Relaxed structures from a DFT study of interstitial H in amorphous InGaZnO4 (cooled at 3 K/ps)

They can include metastable forms and reference structures, such as a clean host or a free molecule. Learned potentials proposed many of the starting structures, and made any amorphous part.

A periodic cell (Ga24HIn24O96Zn24, charge -1), relaxed in r2SCAN:
169
Lattice="12.8775 0 0 0 12.8775 0 0 0 12.8775" pbc="T T T"
O 5.542 1.55 0.388
O 5.31 4.484 0.549
O 8.531 8.95 0.504
O 10.714 10.743 0.49
O 10.026 1.148 0.699
O 11.144 7.181 0.698
O 1.28 10.162 0.714
Zn 11.822 0.823 0.988
Zn 9.411 12.2 1.037
In 3.326 4.854 1.065
O 6.014 8.627 1.109
In 3.448 11.173 1.108
Zn 10.382 8.906 1.22
In 7.185 10.481 1.173
Zn 12.479 10.959 1.209
O 9.672 4.482 1.309
Ga 7.672 7.398 1.289
O 0.703 1.427 1.523
In 2.243 8.278 1.453
O 5.511 11.702 1.454
O 3.675 6.804 1.682
Ga 6.012 0.584 1.875
In 8.774 2.528 1.857
O 1.473 4.316 1.873
Ga 10.452 6.013 1.93
O 7.79 0.67 2.254
Zn 6.088 4.792 2.324
O 9.253 7.371 2.524
O 8.741 11.022 2.51
O 0.766 7.537 2.621
Ga 0.986 2.788 2.75
O 6.723 6.563 2.678
O 3.578 9.467 2.66
O 11.66 9.547 2.728
O 2.573 12.058 2.732
O 11.816 12.423 2.653
O 7.122 3.339 2.867
In 5.055 7.903 2.941
Zn 0.595 5.666 2.966
Zn 0.863 12.771 2.959
O 4.241 4.333 3.162
O 11.566 5.444 3.25
O 5.16 1.131 3.401
Ga 4.205 2.615 3.743
In 10.526 10.948 3.714
O 2.396 2.186 3.819
O 9.825 2.601 3.773
Ga 0.002 8.677 3.782
Zn 8.044 12.468 3.82
O 12.455 2.747 3.945
O 6.619 9.006 3.987
Zn 11.164 1.13 4.117
Ga 10.89 4.108 4.336
In 8.409 7.951 4.305
In 2.96 10.806 4.307
O 1.563 5.571 4.645
O 1.122 9.908 4.623
Zn 3.449 5.378 4.663
O 6.507 11.804 4.728
O 9.782 12.624 4.701
In 7.856 3.354 4.755
O 4.628 6.994 4.846
O 0.811 0.106 4.869
O 9.232 4.907 4.914
O 9.509 9.6 4.997
Ga 6.144 10.143 5.334
Ga 2.299 1.143 5.384
O 12.484 7.914 5.44
In 5.628 0.593 5.559
O 4.368 2.318 5.619
O 3.498 12.6 5.564
O 7.605 1.503 5.67
O 6.282 4.542 5.732
O 4.302 10.009 5.758
Ga 0.948 6.694 5.892
Zn 12.788 2.709 6.026
O 11.713 4.265 6.025
Ga 5.996 6.351 5.967
O 7.748 7.06 6.06
O 11.369 1.257 6.24
O 11.849 10.691 6.263
Ga 0.535 9.449 6.422
Zn 3.881 8.2 6.46
In 9.351 0.79 6.606
O 3.68 4.898 6.579
O 1.996 8.074 6.642
Ga 10.075 10.228 6.633
Zn 8.89 5.471 6.664
In 12.746 12.614 6.682
O 1.388 1.834 6.839
Ga 4.986 3.655 6.791
O 6.937 9.862 6.987
O 1.473 11.029 7.246
O 5.386 7.354 7.415
O 0.641 5.847 7.518
In 3.493 11.7 7.498
O 9.501 11.787 7.529
O 5.602 12.565 7.518
Ga 11.835 5.096 7.651
Zn 7.752 8.248 7.725
O 9.617 8.936 7.823
O 5.907 2.559 7.919
O 10.274 6.02 7.954
O 9.15 2.326 8.133
O 7.786 4.847 8.197
Zn 2.655 5.125 8.169
O 0.006 8.866 8.31
Ga 6.234 10.959 8.266
O 0.13 0.145 8.818
O 3.242 0.45 8.809
Ga 7.489 3.1 8.759
Zn 1.185 7.409 8.758
O 4.535 10.397 8.832
Zn 1.683 1.604 8.873
O 11.952 3.722 8.9
In 0.519 10.884 9.126
In 5.266 1.014 9.247
O 2.983 6.855 9.241
Ga 10.291 3.11 9.339
O 2.096 3.587 9.311
O 4.641 4.683 9.253
In 5.192 6.677 9.344
Ga 8.969 5.955 9.371
In 10.995 8.694 9.362
Ga 9.344 11.343 9.354
O 7.478 11.564 9.428
O 7.524 7.25 9.456
O 11.399 10.861 9.54
O 7.15 1.856 10.164
O 9.25 4.371 10.275
O 0.513 6.201 10.3
Ga 3.589 3.798 10.459
O 10.117 7.112 10.519
O 9.391 9.812 10.506
O 1.883 10.416 10.542
In 11.891 0.61 10.582
In 0.432 4.033 10.645
Zn 3.811 10.84 10.616
O 9.915 12.623 10.58
O 4.394 2.226 10.919
O 10.541 2.228 10.943
O 5.113 12.388 10.891
O 0.717 1.929 10.952
H 6.439 4.369 11.021
Zn 2.499 6.54 11.117
Zn 6.789 11.364 11.216
In 8.27 8.258 11.297
O 12.254 8.957 11.33
O 6.495 9.458 11.335
O 4.856 7.023 11.428
Zn 10.924 10.66 11.512
In 8.634 1.052 11.57
In 12.011 6.805 11.758
O 2.7 4.682 11.851
Ga 1.12 9.408 11.866
O 11.893 4.689 12.046
Ga 4.42 0.762 12.082
Zn 6.133 5.614 12.052
Zn 6.264 3.062 12.181
In 9.941 3.989 12.206
Ga 5.184 8.625 12.3
O 1.658 7.709 12.387
O 3.815 9.834 12.374
O 12.569 12.561 12.362
Zn 1.312 0.869 12.496
O 7.733 6.551 12.532
O 7.873 12.116 12.608
O 8.163 2.796 12.66
O 2.95 12.833 12.72

A periodic cell (Ga24HIn24O96Zn24, charge -1), relaxed in HSE06:
169
Lattice="12.8775 0 0 0 12.8775 0 0 0 12.8775" pbc="T T T"
O 5.516 1.548 0.399
O 8.53 8.951 0.512
O 10.724 10.734 0.498
O 5.309 4.507 0.574
O 10.039 1.15 0.706
O 11.132 7.159 0.693
O 1.278 10.154 0.723
Zn 11.831 0.773 0.977
Zn 9.406 12.202 1.007
In 3.33 4.867 1.087
O 6.011 8.638 1.111
In 7.185 10.484 1.134
In 3.454 11.179 1.106
Zn 10.379 8.889 1.212
O 9.669 4.468 1.283
Ga 7.662 7.408 1.287
Zn 12.474 10.899 1.27
O 5.518 11.699 1.442
O 0.704 1.424 1.519
In 2.24 8.276 1.47
O 3.658 6.801 1.726
In 8.787 2.517 1.849
Ga 6.009 0.577 1.869
O 1.487 4.317 1.898
Ga 10.435 5.996 1.923
O 7.781 0.681 2.25
Zn 6.086 4.792 2.353
O 9.239 7.352 2.534
O 8.723 11.033 2.487
O 0.754 7.552 2.625
O 11.836 12.393 2.647
Ga 0.986 2.783 2.742
O 6.708 6.575 2.662
O 3.58 9.462 2.653
O 2.573 12.031 2.734
O 11.647 9.536 2.751
O 7.154 3.349 2.861
In 5.058 7.908 2.94
Zn 0.587 5.676 2.979
Zn 0.882 12.797 2.967
O 4.239 4.311 3.176
O 11.552 5.42 3.233
O 5.166 1.125 3.396
Ga 4.194 2.592 3.739
In 10.493 10.951 3.678
O 2.392 2.16 3.817
O 9.835 2.592 3.757
Ga 0.001 8.681 3.801
Zn 8.039 12.475 3.809
O 12.462 2.734 3.939
O 6.624 9 3.994
Zn 11.162 1.122 4.121
Ga 10.891 4.095 4.336
In 8.415 7.976 4.303
In 2.96 10.791 4.303
O 1.13 9.903 4.636
In 7.864 3.333 4.743
Zn 3.449 5.382 4.668
O 1.568 5.605 4.652
O 6.515 11.805 4.738
O 9.782 12.611 4.693
O 4.642 6.992 4.844
O 0.803 0.102 4.882
O 9.236 4.859 4.94
O 9.528 9.605 4.993
Ga 6.141 10.143 5.327
Ga 2.292 1.129 5.388
O 12.491 7.922 5.453
In 5.63 0.585 5.553
O 4.386 2.305 5.606
O 3.494 12.592 5.567
O 7.612 1.5 5.673
O 6.302 4.547 5.728
O 4.304 10 5.727
Ga 0.949 6.704 5.91
Zn 12.784 2.69 6.014
O 11.728 4.26 6.013
Ga 6.005 6.355 5.966
O 7.754 7.067 6.045
O 11.364 1.236 6.238
O 11.871 10.69 6.303
Zn 3.886 8.201 6.45
Ga 0.549 9.45 6.44
In 9.353 0.783 6.606
O 3.689 4.879 6.583
Ga 10.095 10.239 6.629
Zn 8.872 5.467 6.668
O 1.999 8.078 6.65
In 12.744 12.607 6.688
O 1.393 1.835 6.837
Ga 5.001 3.648 6.756
O 6.913 9.858 6.984
O 1.482 11.031 7.266
O 5.38 7.335 7.419
O 0.622 5.858 7.524
In 3.483 11.729 7.505
O 9.512 11.791 7.527
O 5.595 12.584 7.515
Ga 11.824 5.096 7.632
Zn 7.772 8.261 7.719
O 9.632 8.959 7.826
O 5.889 2.578 7.923
O 10.265 6.009 7.948
O 9.153 2.333 8.114
O 7.789 4.838 8.214
Zn 2.698 5.121 8.193
Ga 6.223 10.975 8.248
O 0.008 8.868 8.329
Ga 7.486 3.088 8.74
O 0.119 0.135 8.809
O 3.244 0.467 8.805
Zn 1.169 7.392 8.773
O 4.524 10.428 8.819
Zn 1.68 1.614 8.875
O 11.936 3.732 8.889
In 0.519 10.883 9.128
In 5.255 1.035 9.243
Ga 10.276 3.125 9.328
O 2.095 3.605 9.341
O 4.63 4.707 9.293
In 5.171 6.689 9.344
O 2.973 6.859 9.254
Ga 8.968 5.957 9.37
In 10.999 8.712 9.367
Ga 9.347 11.337 9.352
O 7.483 11.536 9.407
O 7.542 7.262 9.452
O 11.411 10.861 9.555
O 7.162 1.827 10.12
O 9.266 4.386 10.283
O 0.512 6.196 10.337
Ga 3.59 3.806 10.49
O 10.127 7.126 10.503
O 9.404 9.812 10.512
In 11.881 0.616 10.559
In 0.404 4.03 10.621
O 1.863 10.431 10.555
Zn 3.793 10.859 10.609
O 9.91 12.629 10.562
O 0.699 1.935 10.93
O 4.38 2.223 10.913
O 10.527 2.221 10.916
O 5.107 12.409 10.877
H 6.426 4.349 11.052
Zn 2.478 6.525 11.128
Zn 6.779 11.389 11.189
In 8.27 8.269 11.292
O 12.262 8.936 11.343
O 4.891 7.059 11.412
O 6.524 9.486 11.378
In 8.623 1.05 11.535
Zn 10.946 10.663 11.519
In 11.962 6.788 11.74
O 2.733 4.694 11.888
Ga 1.12 9.406 11.876
O 11.876 4.677 12.023
Ga 4.413 0.769 12.074
Zn 6.127 5.635 12.062
In 9.945 3.953 12.197
Zn 6.261 3.082 12.262
Ga 5.191 8.65 12.299
O 12.555 12.569 12.317
O 1.722 7.742 12.396
O 3.84 9.871 12.367
Zn 1.301 0.858 12.475
O 7.728 6.579 12.525
O 7.87 12.129 12.588
O 8.171 2.766 12.651
O 2.951 12.84 12.722

A periodic cell (Ga24HIn24O96Zn24, charge +1), relaxed in r2SCAN:
169
Lattice="12.8775 0 0 0 12.8775 0 0 0 12.8775" pbc="T T T"
O 5.29 4.455 0.375
O 5.329 1.494 0.516
O 10.687 10.785 0.508
O 11.109 7.234 0.643
O 8.407 8.957 0.57
O 9.986 1.141 0.651
O 1.241 10.185 0.76
Zn 9.197 12.171 0.931
Zn 11.749 0.656 0.955
In 3.263 4.809 1.036
O 5.926 8.525 1.107
In 3.375 11.196 1.133
Ga 7.675 7.306 1.239
Zn 10.302 8.942 1.159
O 9.666 4.498 1.257
Zn 12.421 10.839 1.367
O 0.631 1.335 1.491
In 2.193 8.261 1.464
O 5.507 11.59 1.494
O 3.583 6.727 1.701
In 8.782 2.521 1.765
O 1.416 4.259 1.824
In 7.037 10.214 1.795
Ga 6.017 0.469 1.858
Ga 10.485 6.021 1.865
O 7.784 0.661 2.222
Zn 6.066 4.729 2.247
O 9.225 7.312 2.478
O 8.764 11.052 2.54
O 6.68 6.491 2.601
Ga 0.927 2.725 2.679
O 0.75 7.504 2.66
O 3.552 9.422 2.651
O 11.841 12.38 2.736
O 7.099 3.283 2.771
O 11.595 9.498 2.756
O 2.54 12.045 2.796
Zn 0.597 5.619 2.945
In 4.988 7.799 2.909
O 4.233 4.259 3.051
Zn 0.858 12.809 3.096
O 11.562 5.445 3.209
O 5.166 1.048 3.387
Ga 4.176 2.523 3.603
O 2.37 2.143 3.745
O 9.77 2.613 3.739
Ga 12.838 8.647 3.798
O 6.671 9.059 3.789
In 10.516 10.939 3.771
Zn 8.077 12.548 3.821
O 12.395 2.72 3.877
Zn 11.106 1.139 4.08
Ga 10.839 4.128 4.28
In 8.45 7.876 4.272
In 2.941 10.751 4.322
Zn 3.481 5.338 4.599
O 1.59 5.487 4.62
O 1.073 9.899 4.638
O 6.528 11.768 4.639
In 7.848 3.342 4.662
O 9.77 12.652 4.725
O 9.175 4.958 4.828
O 4.648 6.949 4.826
O 0.81 0.3 5.032
O 9.437 9.574 4.996
Ga 6.17 10.11 5.263
O 12.474 7.852 5.446
In 5.598 0.52 5.488
Ga 2.359 1.287 5.453
O 4.332 2.274 5.533
O 6.267 4.534 5.619
O 3.459 12.614 5.594
O 7.528 1.559 5.724
O 4.34 9.949 5.669
Ga 0.97 6.656 5.826
Zn 12.716 2.633 5.926
O 11.624 4.219 5.978
Ga 6.009 6.328 5.977
O 7.722 7.098 6.028
O 11.778 10.625 6.192
O 11.347 1.233 6.268
Zn 3.875 8.179 6.441
Ga 0.508 9.39 6.441
In 9.312 0.812 6.622
Ga 4.982 3.624 6.61
O 3.66 4.861 6.571
Zn 8.894 5.481 6.603
O 1.995 8.017 6.618
Ga 9.995 10.211 6.633
In 12.627 12.502 6.673
O 1.556 2.363 6.788
O 6.913 9.89 6.939
O 1.449 11.002 7.226
Zn 2.074 4.215 7.426
O 0.664 5.705 7.414
O 5.377 7.344 7.391
In 3.45 11.763 7.522
O 9.456 11.788 7.498
O 5.623 12.657 7.508
Ga 11.788 5.096 7.569
Zn 7.723 8.284 7.705
O 10.253 6.039 7.902
O 9.575 8.963 7.874
O 9.166 2.443 8.045
O 5.697 2.936 8.138
O 7.731 4.952 8.118
Ga 6.228 11.013 8.229
O 0.033 8.815 8.296
Zn 1.317 7.303 8.648
O 0.183 0.184 8.727
Ga 7.531 3.19 8.674
O 3.268 0.559 8.775
O 4.519 10.451 8.785
O 11.964 3.766 8.866
Zn 1.673 1.593 8.999
In 0.537 10.855 9.12
In 5.3 1.078 9.25
Ga 10.289 3.192 9.305
O 2.217 3.616 9.301
H 5.464 4.305 9.313
Ga 8.948 6.051 9.327
Ga 9.312 11.366 9.344
In 5.14 7.036 9.401
O 3.083 7.176 9.379
In 11.015 8.752 9.372
O 7.446 11.544 9.438
O 7.481 7.335 9.457
O 11.418 10.911 9.482
O 7.157 1.948 10.041
O 5.089 4.883 10.016
O 9.162 4.427 10.197
O 0.551 6.237 10.238
O 9.9 12.797 10.339
In 11.86 0.692 10.447
Ga 3.556 3.854 10.548
O 10.09 7.173 10.487
In 0.432 4.109 10.614
O 9.441 9.914 10.583
O 1.885 10.505 10.568
Zn 3.814 10.881 10.597
O 0.724 1.977 10.88
O 10.537 2.341 10.923
O 5.089 12.441 10.868
O 4.458 2.317 11.004
Zn 2.49 6.652 11.119
O 6.435 9.483 11.237
In 8.26 8.36 11.292
O 12.273 9.039 11.308
Zn 6.799 11.378 11.289
In 8.648 1.157 11.454
O 4.79 7.15 11.508
Zn 11.054 10.78 11.522
In 12.07 6.887 11.73
O 2.615 4.746 11.857
Ga 1.134 9.48 11.884
O 11.863 4.783 11.979
Ga 4.332 0.751 12.066
In 9.893 4.115 12.134
Zn 5.997 5.811 12.145
O 12.462 12.558 12.187
Ga 5.16 8.765 12.319
Zn 6.172 2.915 12.372
O 7.73 6.518 12.434
O 1.559 7.738 12.412
O 3.752 9.906 12.377
Zn 1.209 0.832 12.46
O 7.807 12.412 12.476
O 8.077 2.893 12.575
O 2.864 12.815 12.689

A periodic cell (Ga24HIn24O96Zn24, charge +1), relaxed in HSE06:
169
Lattice="12.8775 0 0 0 12.8775 0 0 0 12.8775" pbc="T T T"
O 5.288 4.474 0.391
O 5.315 1.482 0.528
O 10.688 10.779 0.508
O 11.092 7.211 0.639
O 8.406 8.959 0.586
O 9.994 1.151 0.665
O 1.244 10.179 0.756
Zn 9.191 12.188 0.909
Zn 11.756 0.662 0.966
In 3.262 4.822 1.052
O 5.918 8.54 1.099
In 3.374 11.196 1.124
O 9.658 4.485 1.232
Ga 7.674 7.317 1.244
Zn 10.309 8.93 1.152
Zn 12.424 10.835 1.363
O 0.64 1.352 1.502
In 2.186 8.259 1.474
O 5.505 11.588 1.509
O 3.572 6.728 1.723
In 8.786 2.516 1.76
O 1.43 4.273 1.85
In 7.03 10.214 1.781
Ga 6.007 0.465 1.869
Ga 10.463 6.003 1.863
O 7.771 0.674 2.22
Zn 6.06 4.733 2.275
O 9.21 7.291 2.498
O 8.741 11.072 2.522
O 6.657 6.506 2.579
O 3.548 9.416 2.639
Ga 0.933 2.737 2.687
O 0.735 7.529 2.663
O 11.857 12.376 2.731
O 7.127 3.302 2.769
O 11.593 9.508 2.767
O 2.537 12.02 2.792
In 4.986 7.809 2.897
Zn 0.582 5.641 2.955
O 4.23 4.245 3.059
Zn 0.875 12.832 3.108
O 11.546 5.419 3.193
O 5.174 1.057 3.398
Ga 4.169 2.516 3.616
O 9.78 2.602 3.723
In 10.489 10.958 3.716
O 2.369 2.132 3.754
Ga 12.838 8.668 3.813
O 6.684 9.075 3.779
Zn 8.07 12.567 3.82
O 12.404 2.715 3.881
Zn 11.108 1.135 4.082
Ga 10.842 4.112 4.285
In 8.46 7.931 4.271
In 2.943 10.741 4.312
Zn 3.478 5.348 4.599
O 1.591 5.528 4.62
In 7.857 3.324 4.655
O 1.085 9.9 4.656
O 6.533 11.78 4.661
O 9.773 12.64 4.718
O 4.664 6.952 4.812
O 9.182 4.905 4.856
O 9.473 9.598 4.986
O 0.814 0.3 5.051
Ga 6.165 10.119 5.253
In 5.598 0.523 5.496
Ga 2.36 1.285 5.464
O 4.342 2.27 5.537
O 12.483 7.868 5.455
O 6.279 4.536 5.621
O 4.342 9.933 5.625
O 3.459 12.615 5.606
O 7.544 1.55 5.715
Ga 0.971 6.672 5.841
Zn 12.715 2.62 5.923
O 11.642 4.217 5.973
Ga 6.023 6.335 5.958
O 7.731 7.109 6.002
O 11.348 1.214 6.266
O 11.813 10.629 6.25
Zn 3.883 8.177 6.425
Ga 0.523 9.396 6.459
In 9.321 0.804 6.616
Ga 4.989 3.63 6.6
O 3.655 4.845 6.562
Zn 8.891 5.489 6.605
O 2 8.023 6.629
Ga 10.027 10.228 6.628
In 12.638 12.505 6.687
O 1.558 2.362 6.791
O 6.884 9.884 6.936
O 1.458 11.01 7.256
Zn 2.077 4.212 7.441
O 0.658 5.709 7.417
O 5.374 7.315 7.387
In 3.435 11.798 7.535
O 9.47 11.794 7.498
O 5.617 12.676 7.511
Ga 11.786 5.093 7.561
Zn 7.738 8.296 7.701
O 10.257 6.035 7.901
O 9.591 8.977 7.856
O 9.174 2.435 8.033
O 5.695 2.941 8.129
O 7.748 4.935 8.128
Ga 6.215 11.026 8.214
O 0.035 8.81 8.312
Ga 7.531 3.172 8.644
O 0.165 0.174 8.741
Zn 1.312 7.293 8.662
O 3.267 0.582 8.778
O 4.504 10.485 8.77
O 11.953 3.772 8.862
Zn 1.659 1.592 9.017
In 0.528 10.844 9.125
In 5.293 1.092 9.247
Ga 10.282 3.192 9.295
O 2.205 3.623 9.323
H 5.443 4.278 9.298
Ga 8.953 6.042 9.327
Ga 9.312 11.359 9.34
In 5.121 6.989 9.382
O 3.076 7.141 9.387
O 7.5 7.329 9.446
In 11.012 8.752 9.361
O 7.449 11.528 9.415
O 11.421 10.893 9.5
O 7.17 1.919 9.992
O 5.073 4.864 9.992
O 9.187 4.431 10.205
O 0.54 6.225 10.27
O 9.904 12.772 10.356
In 11.854 0.677 10.464
O 10.103 7.177 10.474
Ga 3.551 3.85 10.562
In 0.411 4.102 10.603
O 9.433 9.893 10.566
O 1.863 10.503 10.575
Zn 3.795 10.895 10.59
O 0.706 1.981 10.88
O 10.522 2.318 10.898
O 5.085 12.457 10.853
O 4.46 2.317 11.006
Zn 2.467 6.631 11.127
In 8.25 8.356 11.285
O 12.269 9.01 11.32
O 6.461 9.497 11.253
Zn 6.794 11.395 11.263
In 8.629 1.15 11.417
O 4.826 7.172 11.476
Zn 11.032 10.747 11.522
In 12.012 6.864 11.709
O 2.641 4.743 11.882
Ga 1.125 9.467 11.888
O 11.849 4.763 11.965
Ga 4.336 0.754 12.06
In 9.903 4.067 12.129
Zn 5.99 5.838 12.171
O 12.466 12.577 12.202
Ga 5.169 8.78 12.304
Zn 6.169 2.922 12.446
O 7.725 6.545 12.437
O 1.608 7.758 12.421
O 3.783 9.94 12.366
Zn 1.211 0.837 12.469
O 7.805 12.426 12.454
O 8.078 2.866 12.559
O 2.872 12.824 12.692

A periodic cell (Ga24HIn24O96Zn24, charge -1), relaxed in r2SCAN:
169
Lattice="12.8775 0 0 0 12.8775 0 0 0 12.8775" pbc="T T T"
O 5.291 4.424 0.341
O 5.495 1.507 0.356
O 10.001 1.149 0.581
O 8.38 8.97 0.576
O 10.69 10.789 0.551
O 11.14 7.265 0.673
O 1.262 10.189 0.81
Zn 11.754 0.617 0.895
In 3.297 4.881 0.997
Zn 9.188 12.195 0.956
O 5.895 8.562 1.144
Zn 10.273 8.942 1.134
In 3.404 11.185 1.133
O 9.702 4.55 1.228
Ga 7.612 7.302 1.2
O 0.622 1.354 1.429
Zn 12.426 10.761 1.416
O 5.537 11.638 1.422
In 2.173 8.209 1.512
In 8.829 2.561 1.708
Ga 6.077 0.527 1.778
In 7.021 10.229 1.808
O 1.435 4.291 1.857
Ga 10.502 6.054 1.885
Zn 6.072 4.669 2.134
O 3.381 6.622 2.116
O 7.844 0.677 2.194
O 6.646 6.446 2.545
O 9.194 7.309 2.476
Ga 0.937 2.73 2.639
O 0.638 7.519 2.647
O 3.565 9.42 2.629
O 8.736 11.082 2.562
O 7.164 3.294 2.731
O 11.84 12.376 2.65
O 11.574 9.5 2.814
O 2.581 12.046 2.786
In 4.993 7.773 2.903
Zn 0.872 12.789 2.948
O 4.254 4.218 3.034
Zn 0.599 5.628 2.991
O 5.21 1.054 3.316
O 11.534 5.465 3.261
Ga 4.173 2.495 3.571
O 2.37 2.081 3.685
O 9.828 2.63 3.673
In 10.499 10.997 3.733
O 6.701 9.048 3.792
O 12.452 2.722 3.896
Ga 12.818 8.646 3.857
Zn 8.091 12.673 3.881
Zn 11.163 1.176 4.115
Ga 10.858 4.125 4.34
In 8.51 7.953 4.279
In 2.96 10.726 4.297
Zn 3.469 5.382 4.478
In 7.864 3.286 4.626
O 6.531 11.757 4.594
O 1.593 5.562 4.661
O 1.128 9.846 4.66
O 9.836 12.689 4.741
O 4.664 6.953 4.804
O 0.78 0.157 4.875
O 9.496 9.629 5.024
O 9.214 4.783 5.078
Ga 2.324 1.144 5.341
Ga 6.2 10.108 5.256
In 5.595 0.497 5.473
O 4.321 2.226 5.472
O 6.272 4.472 5.542
O 12.498 7.901 5.534
O 3.492 12.547 5.527
O 7.595 1.425 5.57
O 4.37 9.932 5.669
Zn 12.854 2.725 5.942
O 11.822 4.309 5.939
Ga 6.039 6.283 5.879
Ga 0.996 6.699 5.899
O 7.776 7.061 5.978
O 11.867 10.716 6.246
O 11.349 1.347 6.307
O 3.737 4.893 6.545
Zn 3.945 8.157 6.475
Ga 0.559 9.454 6.49
Ga 4.966 3.572 6.557
Ga 10.101 10.296 6.643
In 9.332 0.871 6.687
O 2.058 8.043 6.709
In 12.703 12.637 6.656
O 1.499 1.972 6.773
Zn 8.66 5.365 6.793
O 6.98 9.854 6.909
O 1.481 11.05 7.226
O 5.459 7.289 7.31
O 0.665 5.839 7.519
In 3.498 11.682 7.464
O 9.445 11.82 7.513
O 5.641 12.571 7.487
Ga 11.847 5.089 7.575
Zn 7.926 8.303 7.627
O 5.684 2.653 7.949
O 10.219 5.901 7.863
O 9.773 9.011 7.862
Zn 2.527 5.035 8.009
O 8.964 2.594 8.056
O 7.245 5.017 8.17
Ga 6.253 10.93 8.22
O 0.14 8.917 8.375
O 0.176 0.233 8.723
O 3.212 0.414 8.75
O 4.542 10.371 8.741
Zn 1.731 1.659 8.808
Ga 7.256 3.281 8.795
Zn 1.376 7.397 8.754
O 11.927 3.785 8.89
In 5.491 6.323 9.104
In 0.583 10.998 9.146
In 5.187 1.014 9.233
O 3.204 6.518 9.203
Ga 10.195 3.278 9.26
O 2.269 3.604 9.293
O 7.963 7.451 9.369
Ga 9.327 11.385 9.381
Ga 9.345 6.253 9.469
In 11.131 8.879 9.457
O 7.451 11.395 9.473
O 11.447 11.025 9.557
O 9.821 0.106 10.133
O 6.998 2.04 10.194
O 9.147 4.57 10.17
O 0.703 6.274 10.299
In 11.822 0.777 10.388
O 5.281 4.585 10.369
O 10.505 7.204 10.543
H 5.824 7.265 10.529
O 1.956 10.472 10.515
Ga 3.617 3.799 10.593
O 9.491 9.935 10.642
Zn 3.885 10.806 10.557
In 0.501 4.114 10.656
O 0.691 1.993 10.864
O 4.221 2.106 10.9
O 10.497 2.429 10.881
O 5.085 12.375 10.865
Zn 2.626 6.573 11.148
In 8.132 8.465 11.279
Zn 6.761 11.372 11.331
O 12.379 9.15 11.372
O 6.288 9.487 11.353
In 8.652 1.207 11.465
Zn 11.182 10.828 11.592
In 12.271 6.948 11.837
O 2.529 4.593 11.884
Zn 5.818 5.846 11.936
Ga 1.263 9.519 11.92
O 11.925 4.827 11.991
Ga 4.345 0.701 12.081
Zn 6.205 3.002 12.077
In 9.94 4.18 12.102
O 12.435 12.569 12.093
O 4.239 6.995 12.243
Zn 1.225 0.858 12.384
O 7.596 6.605 12.365
O 1.524 7.722 12.445
Ga 5.012 8.64 12.37
O 3.664 9.889 12.372
O 7.887 12.391 12.417
O 8.132 2.969 12.547
O 2.859 12.832 12.751
